Relaxed point defects in La2MgGeO6 (R-3)

Each is one defect in a periodic cell, named by the atoms that it adds and removes. Nearby atoms may have rearranged, and its site needn't be the most stable one. Unless it was free, the lattice is the bulk crystal's, which may come from another functional.

One interstitial Mg atom (Ge7La14Mg8O42, charge +1, atomic moments summing to 0.7 μB), loosely relaxed in r2SCAN:
71
Lattice="2.7603 7.9683 -4.4447 8.2809 1.5937 4.4447 5.5206 -6.3747 -4.4447" pbc="T T T"
O 7.063 -0.684 -5.805
O 9.816 4.088 -5.757
La 8.309 1.574 -5.557
O 7.177 3.687 -5.558
O 9.917 -1.059 -5.55
O 5.364 1.418 -5.437
O 10.892 1.421 -5.426
Mg 8.204 -1.631 -4.483
Mg 5.527 3.193 -4.443
Mg 11.036 3.175 -4.438
Mg 12.32 0.661 -4.326
O 14.045 0.237 -3.558
O 5.703 -4.609 -3.473
O 8.219 0.194 -3.472
La 2.776 4.803 -3.352
O 11.262 4.887 -3.421
O 5.713 4.952 -3.431
O 6.64 7.469 -3.362
La 8.264 -4.767 -3.345
O 6.628 -2.129 -3.328
La 5.529 0.033 -3.333
O 9.372 2.635 -3.31
O 3.867 2.686 -3.346
O 14.969 2.691 -3.315
La 8.258 4.788 -3.342
La 13.818 4.786 -3.33
O 9.49 -2.597 -3.153
O 12.292 2.219 -3.154
O 3.981 -2.563 -3.108
O 6.676 2.296 -3.1
O 3.995 7.029 -3.125
La 10.434 -0.343 -2.881
Ge 5.519 -3.204 -2.227
Ge 11.068 -3.22 -2.219
Ge 2.774 1.603 -2.229
Ge 13.837 1.601 -2.218
Ge 8.182 1.664 -2.201
Ge 11.118 6.339 -2.229
Ge 5.523 6.387 -2.243
O 7.144 5.837 -1.354
La 8.661 8.169 -1.368
O 12.605 -3.877 -1.317
O 4.317 0.991 -1.321
O 12.633 5.732 -1.31
O 12.681 0.498 -1.15
O 9.951 -4.296 -1.142
La 2.788 -1.607 -1.104
La 13.807 -1.624 -1.119
O 1.665 0.519 -1.13
O 7.124 0.557 -1.111
O 9.713 1.086 -1.135
La 5.498 3.185 -1.083
La 11.102 3.17 -1.118
O 9.974 5.31 -1.128
O 5.375 -1.769 -0.993
O 10.872 -1.794 -0.957
La 8.16 -1.669 -1.014
O 2.567 3.021 -1.008
O 8.027 3.108 -1.02
O 10.964 7.823 -1.023
Mg 0.064 0.024 0.013
Mg 5.504 0.009 -0.046
Mg 8.326 4.782 -0.015
Mg 11.08 0 0.068
La 8.376 1.64 1.027
O 5.75 1.723 1.013
O 11.239 1.761 1.003
O 9.446 -0.542 1.126
O 6.825 -0.973 1.237
O 6.641 4.282 1.151
O 9.505 3.827 1.293

One interstitial Ge atom (Ge8La14Mg7O42, charge +4), loosely relaxed in r2SCAN:
71
Lattice="2.7603 7.9683 -4.4447 8.2809 1.5937 4.4447 5.5206 -6.3747 -4.4447" pbc="T T T"
O 7.111 -0.647 -5.844
O 9.788 3.992 -5.716
O 9.905 -1.088 -5.619
O 7.15 3.705 -5.551
O 5.32 1.483 -5.542
La 8.236 1.596 -5.545
O 11.06 1.132 -5.177
Mg 8.186 -1.636 -4.507
Mg 5.553 -6.328 -4.431
Mg 11.047 3.077 -4.407
Mg 5.515 3.203 -4.445
Ge 12.48 0.279 -4.261
O 14.196 0.275 -3.656
O 5.629 -4.601 -3.473
O 12.218 -1.374 -3.524
La 8.18 -4.74 -3.411
O 8.111 0.136 -3.43
O 3.866 2.652 -3.357
O 14.905 2.736 -3.363
La 8.282 4.725 -3.381
La 2.87 4.822 -3.374
O 11.275 4.792 -3.377
O 5.742 4.979 -3.428
O 6.666 -2.181 -3.295
La 5.502 -0.013 -3.31
O 9.364 2.52 -3.302
La 13.839 4.882 -3.282
O 6.626 7.541 -3.297
O 12.272 1.834 -3.216
O 3.994 -2.511 -3.099
O 9.5 -2.511 -3.134
O 6.644 2.266 -3.13
O 4.016 7.166 -3.038
La 10.276 -0.173 -2.907
Ge 5.521 6.392 -2.275
Ge 5.511 -3.213 -2.221
Ge 2.751 1.591 -2.228
Ge 13.893 1.621 -2.2
Ge 8.094 1.67 -2.162
Ge 11.134 6.316 -2.218
Ge 10.894 -3.238 -2.122
O 12.557 -3.738 -1.401
O 7.344 5.915 -1.432
La 8.672 8.214 -1.393
O 4.282 0.949 -1.314
O 12.657 5.797 -1.276
O 9.867 -4.324 -1.092
La 2.803 -1.567 -1.119
La 13.814 -1.604 -1.107
O 1.629 0.545 -1.109
O 7.098 0.54 -1.065
O 12.773 0.542 -1.07
O 9.667 1.059 -1.103
La 11.133 3.142 -1.062
La 5.433 3.161 -1.121
O 10.068 5.26 -1.108
O 10.986 7.865 -1.055
O 5.421 -1.787 -0.968
O 10.835 -1.731 -1.04
O 2.584 3.029 -1.027
O 7.953 3.109 -1.012
La 8.07 -1.722 -0.938
Mg 8.512 4.694 -0.09
Mg 5.479 0.02 -0.019
Mg 11.087 -0.003 0.053
La 8.409 1.572 1.043
O 11.193 1.734 1.024
O 5.745 1.869 0.998
O 9.445 -0.63 1.072
O 6.834 -1.017 1.236
O 9.478 3.789 1.305

One interstitial Ge atom (Ge8La14Mg7O42, charge +2), loosely relaxed in r2SCAN:
71
Lattice="2.7603 7.9683 -4.4447 8.2809 1.5937 4.4447 5.5206 -6.3747 -4.4447" pbc="T T T"
O 7.027 -0.735 -5.793
O 9.777 4.118 -5.677
La 8.33 1.562 -5.563
O 7.16 3.671 -5.588
O 9.938 -0.997 -5.528
O 10.992 1.504 -5.524
O 5.307 1.427 -5.448
Mg 8.186 -1.645 -4.495
Mg 11.057 3.196 -4.458
Mg 5.527 3.19 -4.445
Ge 12.22 0.536 -4.177
O 14.06 0.286 -3.63
O 5.765 -4.612 -3.455
O 8.173 0.182 -3.48
La 2.79 4.802 -3.375
O 5.78 4.914 -3.368
O 11.291 4.872 -3.397
O 6.65 7.447 -3.404
La 8.268 -4.769 -3.347
O 6.657 -2.126 -3.281
La 5.536 0.034 -3.314
O 12.482 2.3 -3.348
O 9.429 2.588 -3.286
O 3.876 2.69 -3.339
La 8.264 4.742 -3.348
La 13.835 4.785 -3.319
O 4.007 -2.57 -3.164
O 9.498 -2.61 -3.201
O 15.076 2.716 -3.199
O 4.023 7.005 -3.156
O 6.688 2.28 -3.134
La 10.287 -0.429 -2.781
Ge 5.539 6.397 -2.272
Ge 5.516 -3.206 -2.232
Ge 11.073 -3.225 -2.217
Ge 2.769 1.607 -2.233
Ge 13.877 1.631 -2.207
Ge 8.162 1.663 -2.2
Ge 11.114 6.339 -2.208
La 8.601 8.186 -1.38
O 12.617 0.532 -1.251
O 4.304 1.008 -1.301
O 12.634 5.78 -1.266
O 7.217 5.957 -1.335
O 9.9 -4.251 -1.205
O 12.569 -3.852 -1.241
O 1.642 0.51 -1.166
La 2.8 -1.599 -1.108
La 13.798 -1.613 -1.103
O 7.095 0.535 -1.129
O 9.659 1.069 -1.098
O 7.983 3.128 -1.051
La 11.097 3.15 -1.109
La 5.477 3.191 -1.094
O 9.989 5.272 -1.123
O 5.348 -1.773 -0.999
O 2.546 3.026 -1.023
O 10.916 7.833 -1.03
O 10.798 -1.795 -0.933
La 8.081 -1.694 -0.934
Mg 0.071 0.023 0.018
Mg 5.497 0.004 -0.047
Mg 8.345 4.756 -0.022
Mg 11.068 0.008 0.078
La 8.37 1.641 1.049
O 5.793 1.708 1.02
O 11.266 1.76 1.001
O 9.433 -0.539 1.142
O 6.814 -1.038 1.216
O 6.663 4.259 1.185
O 9.509 3.82 1.274

One interstitial Ge atom (Ge8La14Mg7O42, charge +3, atomic moments summing to 0.9 μB), loosely relaxed in r2SCAN:
71
Lattice="2.7603 7.9683 -4.4447 8.2809 1.5937 4.4447 5.5206 -6.3747 -4.4447" pbc="T T T"
O 7.05 -0.722 -5.814
O 9.784 4.084 -5.703
O 7.154 3.677 -5.584
O 9.942 -1.029 -5.546
O 5.304 1.434 -5.461
La 8.285 1.578 -5.547
O 11.025 1.396 -5.378
Mg 8.193 -1.639 -4.491
Mg 5.585 -6.342 -4.421
Mg 5.522 3.191 -4.445
Mg 11.045 3.201 -4.449
Ge 12.311 0.561 -4.263
O 14.025 0.266 -3.625
O 5.728 -4.604 -3.464
O 8.208 0.16 -3.46
La 8.254 -4.746 -3.368
La 8.268 4.742 -3.362
La 2.8 4.799 -3.378
O 5.759 4.934 -3.396
O 11.281 4.865 -3.394
O 6.654 -2.127 -3.281
O 12.173 -2.064 -3.285
La 5.523 0.024 -3.301
O 12.376 2.174 -3.3
O 9.408 2.59 -3.301
O 3.88 2.687 -3.33
O 14.997 2.708 -3.258
La 13.829 4.826 -3.324
O 6.648 7.469 -3.336
O 9.489 -2.562 -3.167
O 4 -2.553 -3.148
O 6.691 2.27 -3.143
O 4.007 7.068 -3.093
La 10.373 -0.366 -2.859
Ge 5.513 6.382 -2.28
Ge 5.514 -3.206 -2.231
Ge 11.058 -3.194 -2.223
Ge 2.769 1.601 -2.226
Ge 13.873 1.627 -2.184
Ge 8.165 1.652 -2.201
Ge 11.115 6.337 -2.209
La 8.664 8.243 -1.414
O 12.575 -3.836 -1.281
O 4.297 0.979 -1.303
O 12.631 5.77 -1.272
O 7.19 5.904 -1.303
O 9.91 -4.257 -1.18
O 1.641 0.514 -1.154
O 12.647 0.52 -1.229
La 2.795 -1.596 -1.122
La 13.81 -1.62 -1.105
O 7.094 0.532 -1.128
O 9.673 1.036 -1.132
La 5.485 3.168 -1.096
La 11.085 3.163 -1.088
O 9.986 5.284 -1.115
O 5.36 -1.783 -0.983
O 10.796 -1.762 -0.966
La 8.096 -1.689 -0.956
O 2.567 3.02 -1.008
O 8.006 3.107 -1.044
O 10.948 7.838 -1.021
Mg 5.491 0 -0.04
Mg 8.36 4.725 -0.019
Mg 11.071 0.008 0.063
La 8.394 1.632 1.034
O 5.776 1.741 1.008
O 11.245 1.761 0.995
O 9.439 -0.55 1.135
O 6.822 -1.017 1.223
O 9.518 3.827 1.283

One interstitial Ge atom (Ge8La14Mg7O42, charge +1, atomic moments summing to 0.8 μB), loosely relaxed in r2SCAN:
71
Lattice="2.7603 7.9683 -4.4447 8.2809 1.5937 4.4447 5.5206 -6.3747 -4.4447" pbc="T T T"
O 7.056 -0.723 -5.785
O 9.789 4.173 -5.68
La 8.288 1.551 -5.577
O 10.753 1.557 -5.643
O 7.167 3.686 -5.564
O 9.921 -1.018 -5.535
O 5.423 1.383 -5.331
Mg 8.204 -1.638 -4.477
Mg 5.533 3.181 -4.435
Mg 11.04 3.18 -4.442
Ge 12.338 0.7 -4.341
O 14.084 0.229 -3.53
O 11.247 4.911 -3.458
O 5.77 -4.631 -3.436
O 8.222 0.171 -3.441
La 2.781 4.791 -3.357
La 8.257 4.754 -3.358
O 5.711 4.927 -3.442
O 6.632 7.443 -3.394
La 8.269 -4.779 -3.31
O 6.641 -2.133 -3.308
La 5.54 0.027 -3.285
O 9.417 2.598 -3.285
O 3.873 2.672 -3.34
La 13.803 4.754 -3.341
O 3.996 -2.599 -3.159
O 9.493 -2.579 -3.165
O 15.024 2.69 -3.247
O 3.973 6.942 -3.207
O 6.707 2.319 -3.084
O 12.387 2.462 -3.051
La 10.432 -0.348 -2.88
Ge 5.493 6.384 -2.294
Ge 5.512 -3.206 -2.227
Ge 11.058 -3.214 -2.214
Ge 2.774 1.606 -2.215
Ge 13.859 1.628 -2.166
Ge 8.19 1.655 -2.19
Ge 11.114 6.322 -2.236
O 7.126 5.785 -1.39
La 8.712 8.198 -1.444
O 12.587 -3.844 -1.268
O 4.31 1.017 -1.297
O 12.618 5.672 -1.322
O 9.918 -4.269 -1.162
O 12.643 0.512 -1.194
La 2.763 -1.63 -1.115
La 13.817 -1.601 -1.098
O 1.65 0.516 -1.144
O 7.098 0.547 -1.116
O 9.685 1.021 -1.118
La 5.505 3.209 -1.09
La 11.102 3.17 -1.092
O 9.957 5.302 -1.138
O 5.321 -1.754 -1.018
O 10.816 -1.778 -0.966
La 8.119 -1.663 -0.992
O 2.553 3.025 -1.006
O 8.045 3.079 -0.985
O 10.994 7.802 -1.034
Mg 5.483 0.003 -0.052
Mg 0.07 0.022 0.016
Mg 8.32 4.766 -0.009
Mg 11.081 -0.004 0.072
La 8.391 1.638 1.047
O 5.759 1.732 1.005
O 11.248 1.752 1.015
O 9.455 -0.551 1.134
O 6.828 -1.019 1.176
O 6.654 4.258 1.168
O 9.508 3.823 1.294

O in place of one La atom (Ge7La13Mg7O43, charge +1), loosely relaxed in r2SCAN:
70
Lattice="2.7603 7.9683 -4.4447 8.2809 1.5937 4.4447 5.5206 -6.3747 -4.4447" pbc="T T T"
Mg 8.333 1.61 -8.805
O 7.192 3.539 -5.698
O 8.962 1.79 -5.579
O 9.808 4.294 -5.553
O 6.835 -0.696 -5.539
O 7.762 1.937 -5.542
Mg 8.329 -1.496 -4.481
Mg 5.536 3.131 -4.456
Mg 11.099 3.292 -4.386
O 5.94 -4.567 -3.474
O 12.366 2.039 -3.472
La 8.324 -4.69 -3.409
O 9.69 -2.651 -3.4
La 5.623 0.023 -3.439
O 14.159 0.059 -3.366
O 6.903 2.099 -3.36
La 8.453 4.714 -3.374
La 13.86 4.737 -3.36
O 6.058 4.791 -3.416
O 4.24 6.881 -3.393
La 11.082 -0.074 -3.263
O 14.998 2.58 -3.298
La 2.754 4.829 -3.29
O 11.437 4.875 -3.301
O 4.087 -2.702 -3.247
O 6.8 -2.068 -3.187
O 8.689 -0.028 -3.156
O 4.056 2.644 -3.185
O 9.636 2.558 -3.223
O 6.727 7.519 -3.034
Ge 5.607 6.183 -2.357
Ge 5.635 -3.176 -2.258
Ge 11.064 -3.217 -2.218
Ge 2.799 1.593 -2.229
Ge 8.327 1.566 -2.247
Ge 13.809 1.564 -2.243
Ge 11.102 6.38 -2.198
O 9.792 -4.287 -1.253
O 12.515 0.518 -1.273
O 1.519 0.564 -1.263
O 4.372 5.303 -1.288
La 2.737 -1.55 -1.182
O 7.001 0.6 -1.235
O 13.397 3.072 -1.162
O 7.974 3.153 -1.206
O 9.845 5.335 -1.231
O 12.45 -3.755 -1.058
O 10.722 -1.699 -1.109
La 13.839 -1.588 -1.138
La 8.305 -1.522 -1.105
O 2.468 3.108 -1.111
La 5.535 3.094 -1.075
La 11.028 3.162 -1.065
O 12.564 5.865 -1.094
O 10.789 7.877 -1.072
La 8.368 7.971 -1.094
O 5.161 -1.811 -1.011
O 4.163 1.025 -1.032
O 9.677 1.096 -0.999
O 6.858 5.969 -0.998
Mg 5.521 -0.037 0.026
Mg 11.067 -0.011 0.021
Mg 8.299 4.787 -0.023
O 6.901 -1.067 1.095
La 8.309 1.615 1.126
O 5.891 1.663 1.109
O 11.457 1.676 1.117
O 9.672 3.719 1.059
O 9.535 -0.523 1.229
O 6.819 4.186 1.239

O in place of one La atom (Ge7La13Mg7O43, charge -1), loosely relaxed in r2SCAN:
70
Lattice="2.7603 7.9683 -4.4447 8.2809 1.5937 4.4447 5.5206 -6.3747 -4.4447" pbc="T T T"
Mg 8.258 1.581 -8.78
O 9.805 4.29 -5.665
O 9.938 -1.127 -5.558
O 7.165 -0.41 -5.594
O 5.154 1.522 -5.562
O 7.036 3.909 -5.602
O 10.938 1.46 -5.538
O 7.931 0.726 -5.034
Mg 5.577 3.155 -4.456
Mg 10.957 3.153 -4.455
Mg 8.313 -1.714 -4.442
O 8.352 0.241 -3.709
O 5.765 -4.58 -3.456
La 10.979 0.014 -3.483
O 14.801 2.639 -3.425
La 2.83 4.822 -3.374
La 8.213 4.78 -3.442
O 4.104 6.868 -3.355
O 4.039 -2.542 -3.26
O 6.669 -2.064 -3.332
O 12.15 -2.077 -3.279
La 5.475 0.022 -3.322
O 3.874 2.667 -3.318
O 5.786 4.87 -3.341
O 11.357 4.877 -3.34
O 6.705 7.409 -3.336
La 8.186 -4.855 -3.241
O 14.156 0.104 -3.224
O 12.192 2.074 -3.228
La 13.878 4.833 -3.238
O 9.503 -2.561 -3.138
O 6.696 2.267 -3.05
O 9.435 2.754 -3.148
Ge 13.729 1.672 -2.259
Ge 5.52 -3.171 -2.225
Ge 11.026 -3.189 -2.196
Ge 2.736 1.601 -2.221
Ge 8.237 1.684 -2.2
Ge 5.509 6.371 -2.224
Ge 11.033 6.372 -2.206
O 9.749 0.803 -1.461
O 4.27 1.01 -1.276
O 9.871 -4.282 -1.162
O 12.569 -3.78 -1.248
O 7.161 0.456 -1.241
O 7.069 5.776 -1.213
O 12.525 5.858 -1.162
La 2.806 -1.623 -1.082
O 5.291 -1.647 -1.103
La 13.766 -1.63 -1.098
O 1.613 0.512 -1.134
O 12.75 0.573 -1.071
La 5.537 3.162 -1.081
La 10.989 3.181 -1.12
O 9.899 5.31 -1.104
O 10.736 7.867 -1.08
La 8.243 7.958 -1.126
O 10.828 -1.779 -0.966
La 8.324 -1.64 -1.008
O 2.485 3.055 -1.042
O 8.067 2.98 -0.886
Mg 5.537 0.012 -0.021
Mg 11.038 -0.002 -0.036
Mg 8.295 4.786 0.042
O 5.778 1.73 1.038
O 11.214 1.74 0.991
O 9.428 -0.519 1.147
O 6.781 -1.068 1.194
La 8.282 1.601 1.214
O 9.485 3.757 1.284

O in place of one La atom (Ge7La13Mg7O43, charge -3), loosely relaxed in r2SCAN:
70
Lattice="2.7603 7.9683 -4.4447 8.2809 1.5937 4.4447 5.5206 -6.3747 -4.4447" pbc="T T T"
Mg 8.283 1.581 -8.767
O 9.944 2.212 -5.889
O 6.861 3.967 -5.786
O 5.114 1.503 -5.591
O 6.717 -0.73 -5.484
O 10.925 1.208 -5.448
O 9.559 4.554 -5.338
Mg 8.278 -1.512 -4.483
Mg 5.579 3.125 -4.486
Mg 10.915 3.233 -4.46
O 4.187 -2.581 -3.513
O 4.191 6.76 -3.522
La 8.243 -4.73 -3.383
O 5.855 -4.566 -3.427
O 9.686 -2.64 -3.437
La 5.601 0.008 -3.368
O 14.086 0.052 -3.371
O 12.367 2.136 -3.421
O 5.927 4.768 -3.354
La 11.027 -0.04 -3.302
O 6.819 2.141 -3.251
O 14.961 2.543 -3.309
La 8.301 4.711 -3.324
La 13.888 4.74 -3.292
La 2.729 4.805 -3.319
O 11.443 4.853 -3.292
O 8.643 0.004 -3.178
O 4 2.631 -3.197
O 6.753 7.36 -3.213
O 6.853 -2.146 -3.149
O 9.59 2.645 -3.049
Ge 5.507 6.238 -2.299
Ge 11.004 -3.209 -2.207
Ge 5.497 -3.141 -2.224
Ge 2.75 1.59 -2.221
Ge 8.271 1.584 -2.222
Ge 13.776 1.593 -2.237
Ge 11.022 6.353 -2.207
O 4.245 5.2 -1.351
O 9.684 -4.243 -1.3
O 5.085 -1.511 -1.274
O 12.395 0.588 -1.345
O 9.75 5.301 -1.26
O 1.471 0.553 -1.249
O 7.002 0.566 -1.194
O 10.649 -1.695 -1.106
La 2.743 -1.642 -1.133
La 8.242 -1.551 -1.083
La 13.759 -1.549 -1.098
O 2.359 3.106 -1.135
La 5.508 3.141 -1.134
O 7.908 3.075 -1.057
La 11.021 3.16 -1.09
O 6.899 5.72 -1.086
O 10.628 7.879 -1.138
La 8.199 7.951 -1.07
O 12.371 -3.749 -1.012
O 4.124 1.112 -1.015
O 9.62 1.06 -0.961
O 12.368 5.836 -0.99
Mg 5.483 -0.01 0.009
Mg 11.021 0.005 0.009
Mg 8.261 4.745 0.008
O 9.64 3.686 1.046
O 6.866 -1.097 1.052
La 8.268 1.587 1.145
O 11.426 1.674 1.14
O 5.869 1.644 1.157
O 9.541 -0.556 1.29
O 6.793 4.19 1.306

O in place of one La atom (Ge7La13Mg7O43, charge -5), loosely relaxed in r2SCAN:
70
Lattice="2.7603 7.9683 -4.4447 8.2809 1.5937 4.4447 5.5206 -6.3747 -4.4447" pbc="T T T"
Mg 8.296 1.551 -8.789
O 9.683 2.911 -6.44
O 9.88 -1.119 -5.593
O 6.836 -0.824 -5.621
O 7.088 3.884 -5.565
O 5.198 1.449 -5.494
O 11.182 1.227 -5.324
O 9.639 4.795 -5.082
Mg 10.764 3.098 -4.686
Mg 8.258 -1.573 -4.451
Mg 5.579 3.102 -4.443
O 5.275 -4.553 -3.711
La 8.419 -4.799 -3.533
La 10.969 0.024 -3.363
O 13.98 0.109 -3.434
O 14.874 2.559 -3.381
O 3.824 2.726 -3.366
O 4.129 6.793 -3.363
La 5.498 -0.205 -3.262
O 5.807 4.797 -3.337
La 8.24 4.78 -3.293
La 13.887 4.826 -3.263
La 2.734 4.859 -3.286
O 11.412 4.88 -3.264
O 6.732 7.367 -3.298
O 9.557 -2.554 -3.237
O 3.88 -2.486 -3.228
O 6.735 -2.4 -3.222
O 8.425 -0.038 -3.2
O 12.239 2.16 -3.189
O 9.445 2.631 -3.218
O 6.657 2.103 -3.063
O 9.493 6.944 -3.122
Ge 2.743 1.621 -2.269
Ge 10.996 -3.218 -2.227
Ge 8.253 1.559 -2.238
Ge 13.777 1.587 -2.203
Ge 5.523 6.329 -2.216
Ge 11.049 6.357 -2.174
Ge 5.779 -3.625 -2.135
O 12.486 -3.954 -1.347
O 9.803 0.979 -1.254
O 4.293 1.105 -1.295
O 7.076 5.616 -1.278
O 9.77 -4.268 -1.213
O 5.172 -1.418 -1.242
O 12.546 0.511 -1.183
La 11.064 3.142 -1.208
O 12.612 5.844 -1.201
La 2.891 -1.687 -1.149
La 13.735 -1.578 -1.099
La 8.335 -1.543 -1.056
O 1.64 0.518 -1.132
O 2.503 3.082 -1.089
La 5.568 3.19 -1.146
O 9.932 5.269 -1.072
O 10.825 -1.792 -0.996
O 7.188 0.563 -0.98
O 8.059 3.024 -1.005
O 10.759 7.808 -1.007
La 8.198 7.94 -1.034
Mg 5.538 -0.001 0.013
Mg 10.992 0.019 -0.001
Mg 8.289 4.753 0.019
O 5.67 1.739 0.97
O 11.271 1.766 1.008
O 9.355 -0.486 1.125
La 8.218 1.612 1.149
O 6.663 4.242 1.171
O 9.443 3.738 1.287

O in place of one La atom (Ge7La13Mg7O43, charge -2, atomic moments summing to 0.8 μB), loosely relaxed in r2SCAN:
70
Lattice="2.7603 7.9683 -4.4447 8.2809 1.5937 4.4447 5.5206 -6.3747 -4.4447" pbc="T T T"
Mg 8.252 1.574 -8.791
O 10.994 1.586 -5.726
O 7.195 -0.236 -5.633
O 9.96 -1.02 -5.457
O 7.887 0.947 -5.536
O 7.057 4.07 -5.469
Mg 5.588 3.126 -4.475
Mg 10.955 3.147 -4.468
Mg 8.316 -1.6 -4.41
O 6.615 -2.164 -3.487
O 14.781 2.546 -3.536
O 6.673 7.249 -3.469
La 10.899 0.002 -3.415
O 3.881 2.537 -3.415
La 8.234 4.669 -3.373
La 2.834 4.751 -3.371
O 4.091 6.762 -3.396
La 8.181 -4.876 -3.268
O 5.751 -4.66 -3.348
O 9.484 -2.783 -3.258
O 3.982 -2.696 -3.313
La 5.484 0.014 -3.292
O 12.198 1.97 -3.285
O 9.467 2.574 -3.251
La 13.817 4.771 -3.295
O 9.502 6.77 -3.274
O 5.759 4.715 -3.164
O 11.297 4.759 -3.191
O 8.5 -0.096 -3.051
O 14.158 0.005 -3.112
O 6.708 2.063 -3.147
Ge 13.729 1.652 -2.284
Ge 5.509 -3.178 -2.24
Ge 11.012 -3.188 -2.206
Ge 2.75 1.609 -2.204
Ge 8.274 1.585 -2.207
Ge 5.515 6.355 -2.22
Ge 11.023 6.364 -2.207
O 5.333 -1.499 -1.322
O 13.44 3.213 -1.294
O 2.479 3.251 -1.266
O 7.033 -3.603 -1.198
O 12.545 -3.649 -1.172
O 10.777 -1.576 -1.232
O 8.041 3.176 -1.161
O 7.072 5.876 -1.175
O 10.762 7.974 -1.234
La 2.802 -1.61 -1.104
La 13.792 -1.613 -1.076
O 9.807 1.121 -1.118
O 4.266 1.16 -1.146
La 5.568 3.184 -1.089
La 10.993 3.202 -1.115
O 12.536 5.925 -1.131
La 8.228 7.98 -1.142
O 9.899 -4.12 -0.983
La 8.281 -1.582 -1.049
O 1.622 0.657 -1.018
O 12.799 0.664 -0.971
O 9.924 5.413 -0.989
O 7.176 0.663 -0.936
Mg 5.519 -0.006 0.012
Mg 11.051 0.012 -0.004
Mg 8.275 4.799 0.036
O 6.608 4.174 1.046
O 9.397 -0.646 1.052
La 8.269 1.564 1.15
O 9.507 3.625 1.178
O 5.755 1.574 1.263
O 11.286 1.592 1.254

O in place of one La atom (Ge7La13Mg7O43, charge -4, atomic moments summing to 0.9 μB), loosely relaxed in r2SCAN:
70
Lattice="2.7603 7.9683 -4.4447 8.2809 1.5937 4.4447 5.5206 -6.3747 -4.4447" pbc="T T T"
Mg 8.262 1.557 -8.826
O 9.55 3.132 -6.233
O 6.881 -0.828 -5.692
O 9.892 -1.108 -5.575
O 5.223 1.42 -5.48
O 7.031 3.912 -5.543
O 11.163 1.279 -5.369
O 9.69 4.772 -5.132
Mg 10.877 3.141 -4.553
Mg 8.264 -1.561 -4.46
Mg 5.553 3.108 -4.442
O 5.383 -4.554 -3.685
La 8.319 -4.814 -3.475
O 13.952 0.109 -3.468
La 10.969 0.031 -3.373
O 14.853 2.557 -3.407
O 5.722 4.834 -3.358
O 6.724 -2.296 -3.255
La 5.545 -0.089 -3.321
O 3.837 2.709 -3.338
La 8.202 4.714 -3.326
O 11.43 4.85 -3.283
La 13.894 4.767 -3.254
La 2.737 4.869 -3.292
O 4.099 6.898 -3.303
O 6.698 7.367 -3.346
O 9.533 -2.58 -3.207
O 3.978 -2.532 -3.208
O 8.446 -0.001 -3.234
O 12.233 2.169 -3.166
O 9.461 2.649 -3.171
O 9.501 6.908 -3.153
O 6.682 2.15 -3.064
Ge 2.757 1.592 -2.257
Ge 5.54 -3.308 -2.195
Ge 11.009 -3.234 -2.231
Ge 8.265 1.559 -2.229
Ge 13.784 1.57 -2.218
Ge 5.504 6.342 -2.211
Ge 11.048 6.327 -2.194
O 12.517 -3.955 -1.37
O 4.306 1.054 -1.295
O 7.072 5.612 -1.319
O 9.806 -4.29 -1.208
O 5.182 -1.541 -1.245
O 12.577 0.491 -1.182
O 9.802 0.955 -1.227
La 11.059 3.136 -1.163
O 12.585 5.806 -1.204
La 2.812 -1.687 -1.1
La 13.76 -1.604 -1.126
La 8.394 -1.543 -1.088
O 1.649 0.5 -1.132
La 5.535 3.177 -1.115
O 9.923 5.252 -1.093
La 8.211 7.907 -1.076
O 10.859 -1.816 -0.978
O 7.175 0.522 -1.023
O 2.532 3.037 -1.048
O 8.042 2.996 -0.98
O 10.795 7.785 -1.016
Mg 5.528 -0.04 -0.016
Mg 11.039 -0.008 0.016
Mg 8.282 4.74 0.004
O 5.67 1.716 0.97
O 11.301 1.742 1.013
O 9.396 -0.517 1.139
La 8.23 1.579 1.122
O 6.64 4.243 1.151
O 9.465 3.734 1.287

O in place of one Mg atom (Ge7La14Mg6O43, charge +2), loosely relaxed in r2SCAN:
70
Lattice="2.7603 7.9683 -4.4447 8.2809 1.5937 4.4447 5.5206 -6.3747 -4.4447" pbc="T T T"
La 8.274 1.592 -5.698
O 9.855 -1.096 -5.61
O 6.958 -0.484 -5.552
O 10.717 1.508 -5.588
O 5.137 1.569 -5.606
O 7.121 3.768 -5.58
O 9.807 4.34 -5.56
Mg 8.259 -1.587 -4.469
Mg 5.539 3.204 -4.47
Mg 11.043 3.162 -4.468
La 8.18 -4.852 -3.353
La 5.533 0.009 -3.375
La 11.026 -0.009 -3.369
La 13.934 4.718 -3.364
La 8.29 4.769 -3.377
La 2.751 4.908 -3.363
O 5.841 -4.639 -3.264
O 9.464 -2.69 -3.305
O 4.039 -2.64 -3.266
O 6.688 -2.078 -3.282
O 8.603 0.047 -3.304
O 12.27 2.021 -3.32
O 6.803 2.084 -3.331
O 9.47 2.633 -3.295
O 14.91 2.557 -3.285
O 4.01 2.719 -3.274
O 11.429 4.727 -3.269
O 5.923 4.808 -3.283
O 4.142 6.825 -3.323
O 14.077 0.007 -3.232
O 6.767 7.387 -3.228
Ge 10.901 -3.2 -2.337
Ge 8.279 1.591 -2.282
Ge 2.838 1.726 -2.338
Ge 11.123 6.238 -2.337
Ge 5.542 -3.15 -2.211
Ge 13.757 1.59 -2.216
Ge 5.54 6.334 -2.219
La 8.264 -1.557 -1.169
O 7.066 0.59 -1.17
O 8.002 3.138 -1.163
La 11.022 3.14 -1.172
La 5.559 3.198 -1.165
O 9.949 -4.268 -1.137
O 12.776 -3.811 -1.063
O 10.839 -1.794 -1.092
La 2.832 -1.616 -1.086
O 5.251 -1.649 -1.088
La 13.791 -1.505 -1.082
O 1.243 0.395 -1.108
O 12.587 0.614 -1.087
O 4.046 1.065 -1.066
O 9.737 1.054 -1.139
O 2.359 3.064 -1.129
O 9.915 5.508 -1.099
O 6.953 5.831 -1.054
O 12.484 6.004 -1.084
La 8.201 7.911 -1.087
O 10.705 8.298 -1.122
Mg 5.513 0.009 0.022
Mg 11.035 -0.017 0.027
Mg 8.297 4.78 0.024
La 8.278 1.595 0.939
O 9.447 -0.573 1.143
O 5.839 1.67 1.124
O 9.596 3.666 1.104
O 6.888 -1.053 1.189
O 11.278 1.682 1.224
O 6.709 4.132 1.21
O 8.268 1.588 3.931
